Relaxed crystal structures

Ti3O2N2 (R-3m), relaxed in r2SCAN:
{"group": "R-3m", "cell": {"a": 2.994, "c": 28.817}, "sites": [["Ti", "3a", 0, 0, 0], ["Ti", "6c", 0, 0, 0.419], ["N", "6c", 0, 0, 0.2904], ["O", "6c", 0, 0, 0.1176]]}

Ti9O2N8 (R-3m), relaxed in r2SCAN:
{"group": "R-3m", "cell": {"a": 2.993, "c": 72.834}, "sites": [["Ti", "3a", 0, 0, 0], ["Ti", "6c", 0, 0, 0.3668], ["Ti", "6c", 0, 0, 0.2662], ["Ti", "6c", 0, 0, 0.1005], ["Ti", "6c", 0, 0, 0.4679], ["N", "6c", 0, 0, 0.3166], ["N", "6c", 0, 0, 0.0503], ["N", "6c", 0, 0, 0.4171], ["N", "6c", 0, 0, 0.2158], ["O", "6c", 0, 0, 0.1472]]}

Ti3B5O (P-3m1), relaxed in r2SCAN:
{"group": "P-3m1", "cell": {"a": 3.009, "c": 21.017}, "sites": [["Ti", "2c", 0, 0, 0.0772], ["Ti", "2c", 0, 0, 0.2302], ["Ti", "2c", 0, 0, 0.39], ["B", "2d", "1/3", "2/3", -0.0002], ["B", "2d", "1/3", "2/3", 0.1532], ["B", "2d", "1/3", "2/3", 0.8461], ["B", "2d", "1/3", "2/3", 0.306], ["B", "2d", "1/3", "2/3", 0.69], ["O", "2d", "1/3", "2/3", 0.4347]]}

Ti19C16O4 (P-3m1), relaxed in r2SCAN:
{"group": "P-3m1", "cell": {"a": 3.053, "c": 49.719}, "sites": [["Ti", "1a", 0, 0, 0], ["Ti", "2d", "1/3", "2/3", 0.9526], ["Ti", "2d", "1/3", "2/3", 0.1029], ["Ti", "2c", 0, 0, 0.1517], ["Ti", "2d", "1/3", "2/3", 0.7988], ["Ti", "2d", "1/3", "2/3", 0.2511], ["Ti", "2c", 0, 0, 0.3013], ["Ti", "2d", "1/3", "2/3", 0.6484], ["Ti", "2d", "1/3", "2/3", 0.4022], ["Ti", "2c", 0, 0, 0.4537], ["C", "2d", "1/3", "2/3", 0.0259], ["C", "2d", "1/3", "2/3", 0.8752], ["C", "2d", "1/3", "2/3", 0.1759], ["C", "2c", 0, 0, 0.2263], ["C", "2d", "1/3", "2/3", 0.7234], ["C", "2d", "1/3", "2/3", 0.3268], ["C", "2c", 0, 0, 0.3771], ["C", "2d", "1/3", "2/3", 0.5727], ["O", "2c", 0, 0, 0.0754], ["O", "2d", "1/3", "2/3", 0.4714]]}

Ti3C2O (P-3m1), relaxed in r2SCAN:
{"group": "P-3m1", "cell": {"a": 3.055, "c": 7.488}, "sites": [["Ti", "1a", 0, 0, 0], ["Ti", "2d", "1/3", "2/3", 0.6853], ["C", "2d", "1/3", "2/3", 0.172], ["O", "1b", 0, 0, 0.5]]}

Ti3C2O (P63/mmc), relaxed in r2SCAN:
{"group": "P6_3/mmc", "cell": {"a": 3.041, "c": 15.204}, "sites": [["Ti", "2a", 0, 0, 0], ["Ti", "4f", "1/3", "2/3", 0.1556], ["C", "4f", "1/3", "2/3", 0.585], ["O", "2b", 0, 0, 0.25]]}

Ti3H5O (P-3m1), relaxed in r2SCAN:
{"group": "P-3m1", "cell": {"a": 3.117, "c": 16.659}, "sites": [["Ti", "2d", "1/3", "2/3", 0.0754], ["Ti", "2c", 0, 0, 0.2259], ["Ti", "2d", "1/3", "2/3", 0.622], ["H", "2d", "1/3", "2/3", 0.9619], ["H", "2d", "1/3", "2/3", 0.1886], ["H", "2c", 0, 0, 0.1117], ["H", "2c", 0, 0, 0.3342], ["H", "2d", "1/3", "2/3", 0.7374], ["O", "2d", "1/3", "2/3", 0.4272]]}

TiO2 (P-3m1), relaxed in r2SCAN:
{"group": "P-3m1", "cell": {"a": 2.974, "c": 4.76}, "sites": [["Ti", "1a", 0, 0, 0], ["O", "2d", "1/3", "2/3", 0.2006]]}

Ti9O2N8 (R-3m), relaxed in PBEsol:
{"group": "R-3m", "cell": {"a": 2.973, "c": 73.707}, "sites": [["Ti", "3a", 0, 0, 0], ["Ti", "6c", 0, 0, 0.3662], ["Ti", "6c", 0, 0, 0.2674], ["Ti", "6c", 0, 0, 0.0986], ["Ti", "6c", 0, 0, 0.4654], ["N", "6c", 0, 0, 0.3169], ["N", "6c", 0, 0, 0.0494], ["N", "6c", 0, 0, 0.4155], ["N", "6c", 0, 0, 0.218], ["O", "6c", 0, 0, 0.1447]]}

Ti9O2N8 (P-1), relaxed in r2SCAN:
{"group": "P-1", "cell": {"a": 5.175, "b": 5.145, "c": 8.403, "alpha": 66.21, "beta": 65.73, "gamma": 80.11}, "sites": [["Ti", "1b", 0, 0, 0.5], ["Ti", "2i", 0.8294, 0.613, 0.8971], ["Ti", "2i", 0.6003, 0.2116, 0.7944], ["Ti", "2i", 0.3979, 0.8098, 0.6954], ["Ti", "2i", 0.1941, 0.3899, 0.6115], ["O", "2i", 0.4217, 0.7902, 0.9483], ["N", "2i", 0.2083, 0.4089, 0.8481], ["N", "2i", -0.0013, 0.0002, 0.7493], ["N", "2i", 0.7993, 0.6016, 0.6525], ["N", "2i", 0.6026, 0.2048, 0.5488]]}

Ti9O2N8 (C2/m), relaxed in r2SCAN:
{"group": "C2/m", "cell": {"a": 15.543, "b": 2.983, "c": 8.35, "beta": 105.48}, "sites": [["Ti", "2c", 0, 0, 0.5], ["Ti", "4i", 0.2061, 0, 0.1033], ["Ti", "4i", 0.1987, 0, 0.5999], ["Ti", "4i", 0.4055, 0, 0.1969], ["Ti", "4i", 0.4044, 0, 0.707], ["N", "4i", 0.0012, 0, 0.2467], ["N", "4i", 0.1999, 0, 0.3489], ["N", "4i", 0.1969, 0, 0.8504], ["N", "4i", 0.4013, 0, 0.4509], ["O", "4i", 0.3871, 0, 0.9417]]}

Ti9O2N8 (C2/m), relaxed in r2SCAN:
{"group": "C2/m", "cell": {"a": 21.381, "b": 2.989, "c": 12.901, "beta": 114.48}, "sites": [["Ti", "2a", 0, 0, 0], ["Ti", "2d", 0, 0.5, 0.5], ["Ti", "4i", 0.1522, 0, 0.0453], ["Ti", "4i", 0.4553, 0, 0.1515], ["Ti", "4i", 0.6006, 0, 0.1974], ["Ti", "4i", 0.7545, 0, 0.2472], ["Ti", "4i", 0.8963, 0, 0.2958], ["Ti", "4i", 0.0516, 0, 0.3517], ["Ti", "4i", 0.2007, 0, 0.3991], ["Ti", "4i", 0.3503, 0, 0.4516], ["O", "4i", 0.7143, 0, 0.0753], ["O", "4i", 0.8846, 0, 0.1287], ["N", "4i", 0.576, 0, 0.0229], ["N", "4i", 0.0274, 0, 0.1764], ["N", "4i", 0.1765, 0, 0.2213], ["N", "4i", 0.3258, 0, 0.2737], ["N", "4i", 0.4751, 0, 0.3236], ["N", "4i", 0.626, 0, 0.3733], ["N", "4i", 0.7752, 0, 0.4229], ["N", "4i", 0.9246, 0, 0.4726]]}
